Relaxed structures: F-43m InSb(110) on I4/mmm Ba2ZrS4(001)

5 cells of InSb(110) on 6 of Ba2ZrS4(001), with [1-11] along [2-10]; the film is strained by +1.9% and −3.9% in the plane and +0.2% along its normal. The learned potential PET-MAD placed the film on the substrate, for up to three pairs of terminations. DFT then relaxed up to 6 Å on each side of the interface, with the rest of the substrate held and the rest of the film rigid, and the same atoms of each slab alone.

The interface (36 Ba, 50 In, 72 S, 50 Sb and 18 Zr atoms), relaxed in r2SCAN+rVV10:
226
Lattice="4.9585 9.917 0 -9.917 9.917 0 0 0 57.6" pbc="T T F"
S -0.006 4.953 6.504
S -4.964 9.911 6.504
S -0.006 9.911 6.504
S 4.952 9.911 6.504
S -4.964 14.87 6.504
S -0.006 14.87 6.504
Ba -2.472 2.478 6.939
Ba -7.431 7.436 6.939
Ba -2.472 7.436 6.939
Ba 2.486 7.436 6.939
Ba -7.431 12.395 6.939
Ba -2.472 12.395 6.939
Zr -4.955 4.956 9.042
Zr 0.003 4.956 9.042
Zr -9.914 9.915 9.042
Zr -4.955 9.915 9.042
Zr 0.003 9.915 9.042
Zr -4.955 14.873 9.042
S 0.006 2.477 9.078
S -2.478 4.956 9.077
S -4.952 7.435 9.078
S 0.006 7.435 9.078
S -7.437 9.915 9.077
S -2.478 9.915 9.077
S 2.48 9.915 9.077
S -4.952 12.393 9.078
S 0.006 12.393 9.078
S -7.437 14.873 9.077
S -2.478 14.873 9.077
S -4.952 17.352 9.078
Ba -2.479 2.479 11.314
Ba -7.438 7.438 11.314
Ba -2.479 7.438 11.314
Ba 2.479 7.438 11.314
Ba -7.438 12.396 11.314
Ba -2.479 12.396 11.314
S 0 0 11.657
S -4.958 4.958 11.657
S 0 4.958 11.657
S -4.958 9.917 11.657
S 0 9.917 11.657
S -4.958 14.875 11.657
S -2.479 2.479 14.38
S -7.438 7.438 14.38
S -2.479 7.438 14.38
S 2.479 7.438 14.38
S -7.438 12.396 14.38
S -2.479 12.396 14.38
Ba 0 0 14.723
Ba -4.958 4.958 14.723
Ba 0 4.958 14.723
Ba -4.958 9.917 14.723
Ba 0 9.917 14.723
Ba -4.958 14.875 14.723
Zr -2.479 2.479 16.959
S 0 2.479 16.959
S -2.479 4.958 16.959
S 2.479 4.959 16.959
Zr -7.438 7.438 16.959
S -4.958 7.438 16.959
Zr -2.479 7.438 16.959
S 0 7.438 16.959
Zr 2.479 7.438 16.959
S -7.438 9.917 16.959
S -2.479 9.917 16.959
S 2.479 9.917 16.959
Zr -7.438 12.396 16.959
S -4.958 12.396 16.959
Zr -2.479 12.396 16.959
S 0 12.396 16.959
S -2.479 14.875 16.959
S -4.958 17.355 16.959
Ba 0 0 19.196
Ba -4.958 4.958 19.196
Ba 0 4.958 19.196
Ba -4.958 9.917 19.196
Ba 0 9.917 19.196
Ba -4.958 14.875 19.196
S -2.479 2.479 19.538
S -7.438 7.438 19.538
S -2.479 7.438 19.538
S 2.479 7.438 19.538
S -7.438 12.396 19.538
S -2.479 12.396 19.538
S 0 0 22.262
S -4.958 4.958 22.262
S 0 4.958 22.262
S -4.958 9.917 22.262
S 0 9.917 22.262
S -4.958 14.875 22.262
Ba -2.479 2.479 22.605
Ba -7.438 7.438 22.605
Ba -2.479 7.438 22.605
Ba 2.479 7.438 22.605
Ba -7.438 12.396 22.605
Ba -2.479 12.396 22.605
S 0.022 7.439 24.732
Zr -4.961 9.92 24.709
S -0.024 12.394 24.7
Zr -4.949 14.873 24.689
S -7.415 9.884 24.83
Zr 0.017 9.906 24.802
Zr -0.025 14.847 24.768
Zr -4.955 19.821 24.764
S -0.027 2.461 24.863
S -2.528 4.972 24.872
Zr -0.014 4.968 24.892
S -2.51 9.862 24.88
S 2.515 9.904 24.85
S -4.915 12.405 24.895
S -7.407 14.887 24.917
S -4.973 17.33 24.902
S -2.496 14.886 24.988
S -4.978 7.449 25.18
Ba -7.485 12.374 26.81
Ba 2.413 12.372 26.945
Ba -2.305 7.418 26.962
Ba 2.382 7.487 27.004
Ba -2.364 12.176 27.008
Ba -2.581 17.409 27.097
S 0.083 9.974 27.288
S -0.083 5.147 27.387
S -9.713 9.748 27.53
S -0.047 14.266 27.593
S -5.055 10.437 27.829
S -5.006 15.262 27.772
Sb -4.072 14.268 29.827
Sb -5.163 7.178 29.907
In -1.144 14.506 29.896
Sb -1.351 8.851 30.039
Sb 2.595 10.797 30.035
In -5.502 11.702 29.959
Sb -8.117 12.789 30.013
In -9.536 10.38 30.067
In 1.274 8.508 30.781
In -2.637 6.563 30.882
Sb -0.807 12.759 32.232
In -4.741 15.934 32.205
Sb -3.729 18.572 32.24
In 1.101 4.102 32.379
Sb 2.388 6.577 32.418
In -5.939 8.135 32.418
In -1.942 10.177 32.442
Sb -4.678 10.622 32.421
In 1.885 12.023 32.427
Sb -1.673 4.537 32.47
In -2.412 6.121 34.686
Sb -5.16 6.658 34.686
In 1.555 8.105 34.686
Sb -1.194 8.642 34.686
In -9.353 10.088 34.686
Sb 2.773 10.625 34.686
In -5.387 12.071 34.686
Sb -8.135 12.608 34.686
In -1.42 14.055 34.686
Sb -4.168 14.592 34.686
In 1.059 4.138 36.999
Sb -1.689 4.675 36.999
Sb 2.277 6.658 36.999
In -5.882 8.105 36.999
Sb -8.631 8.642 36.999
In -1.916 10.088 36.999
Sb -4.664 10.625 36.999
In 2.051 12.071 36.999
Sb -0.698 12.608 36.999
In -4.891 16.038 36.999
In -2.412 6.121 39.312
Sb -5.16 6.658 39.312
In 1.555 8.105 39.312
Sb -1.194 8.642 39.312
In -9.353 10.088 39.312
Sb 2.773 10.625 39.312
In -5.387 12.071 39.312
Sb -8.135 12.608 39.312
In -1.42 14.055 39.312
Sb -4.168 14.592 39.312
In 1.059 4.138 41.625
Sb -1.689 4.675 41.625
Sb 2.277 6.658 41.625
In -5.882 8.105 41.625
Sb -8.631 8.642 41.625
In -1.916 10.088 41.625
Sb -4.664 10.625 41.625
In 2.051 12.071 41.625
Sb -0.698 12.608 41.625
In -4.891 16.038 41.625
In -2.412 6.121 43.938
Sb -5.16 6.658 43.938
In 1.555 8.105 43.938
Sb -1.194 8.642 43.938
In -9.353 10.088 43.938
Sb 2.773 10.625 43.938
In -5.387 12.071 43.938
Sb -8.135 12.608 43.938
In -1.42 14.055 43.938
Sb -4.168 14.592 43.938
In 1.059 4.138 46.251
Sb -1.689 4.675 46.251
Sb 2.277 6.658 46.251
In -5.882 8.105 46.251
Sb -8.631 8.642 46.251
In -1.916 10.088 46.251
Sb -4.664 10.625 46.251
In 2.051 12.071 46.251
Sb -0.698 12.608 46.251
In -4.891 16.038 46.251
Sb -5.134 6.616 48.527
Sb -1.167 8.6 48.527
Sb 2.8 10.583 48.527
Sb -8.109 12.566 48.527
Sb -4.142 14.55 48.527
In -2.38 6.071 48.629
In 1.587 8.054 48.629
In -9.321 10.038 48.629
In -5.355 12.021 48.629
In -1.388 14.005 48.629
In 0.844 4.57 50.289
In -6.098 8.537 50.289
In -2.131 10.521 50.289
In 1.835 12.504 50.289
In -5.107 16.471 50.289
Sb -1.779 4.858 51.138
Sb 2.188 6.841 51.138
Sb -8.721 8.825 51.138
Sb -4.754 10.808 51.138
Sb -0.787 12.791 51.138

The strained slab of F-43m InSb(110) alone (50 In and 50 Sb atoms), relaxed in r2SCAN+rVV10:
100
Lattice="4.9585 9.917 0 -9.917 9.917 0 0 0 34.56" pbc="T T F"
Sb -5.258 6.84 6.594
Sb -1.293 8.824 6.594
Sb 2.675 10.806 6.595
Sb -8.234 12.79 6.594
Sb -4.266 14.773 6.595
In -2.632 6.546 7.453
In 1.333 8.529 7.453
In -9.575 10.512 7.453
In -5.609 12.496 7.453
In -1.641 14.479 7.454
In 1.086 4.069 9.103
In -5.856 8.036 9.103
In -1.89 10.019 9.103
In 2.078 12.003 9.103
In -4.865 15.97 9.104
Sb -1.669 4.621 9.226
Sb 2.297 6.604 9.226
Sb -4.644 10.571 9.226
Sb -0.677 12.554 9.226
Sb -3.652 18.505 9.226
In -2.421 6.117 11.497
Sb -5.169 6.654 11.497
In 1.546 8.101 11.497
Sb -1.203 8.637 11.497
In -9.363 10.084 11.497
Sb 2.764 10.621 11.497
In -5.396 12.067 11.497
Sb -8.145 12.604 11.497
In -1.429 14.051 11.497
Sb -4.178 14.588 11.497
In 1.05 4.134 13.81
Sb -1.699 4.671 13.81
Sb 2.268 6.654 13.81
In -5.892 8.101 13.81
In -1.925 10.084 13.81
Sb -4.674 10.621 13.81
In 2.042 12.067 13.81
Sb -0.707 12.604 13.81
In -4.9 16.034 13.81
Sb -3.682 18.555 13.81
In -2.421 6.117 16.123
Sb -5.169 6.654 16.123
In 1.546 8.101 16.123
Sb -1.203 8.637 16.123
In -9.363 10.084 16.123
Sb 2.764 10.621 16.123
In -5.396 12.067 16.123
Sb -8.145 12.604 16.123
In -1.429 14.051 16.123
Sb -4.178 14.588 16.123
In 1.05 4.134 18.436
Sb -1.699 4.671 18.436
Sb 2.268 6.654 18.436
In -5.892 8.101 18.436
In -1.925 10.084 18.436
Sb -4.674 10.621 18.436
In 2.042 12.067 18.436
Sb -0.707 12.604 18.436
In -4.9 16.034 18.436
Sb -3.682 18.555 18.436
In -2.421 6.117 20.749
Sb -5.169 6.654 20.749
In 1.546 8.101 20.749
Sb -1.203 8.637 20.749
In -9.363 10.084 20.749
Sb 2.764 10.621 20.749
In -5.396 12.067 20.749
Sb -8.145 12.604 20.749
In -1.429 14.051 20.749
Sb -4.178 14.588 20.749
In 1.05 4.134 23.062
Sb -1.699 4.671 23.062
Sb 2.268 6.654 23.062
In -5.892 8.101 23.062
In -1.925 10.084 23.062
Sb -4.674 10.621 23.062
In 2.042 12.067 23.062
Sb -0.707 12.604 23.062
In -4.9 16.034 23.062
Sb -3.682 18.555 23.062
Sb -5.143 6.612 25.338
Sb -1.177 8.595 25.338
Sb 2.79 10.579 25.338
Sb -8.118 12.562 25.338
Sb -4.152 14.546 25.338
In -2.389 6.067 25.44
In 1.578 8.05 25.44
In -9.331 10.034 25.44
In -5.364 12.017 25.44
In -1.397 14 25.44
In 0.834 4.566 27.101
In -6.107 8.533 27.101
In -2.141 10.516 27.101
In 1.826 12.5 27.101
In -5.116 16.467 27.101
Sb -1.788 4.854 27.949
Sb 2.178 6.837 27.949
Sb -8.73 8.82 27.949
Sb -4.763 10.804 27.949
Sb -0.797 12.787 27.949
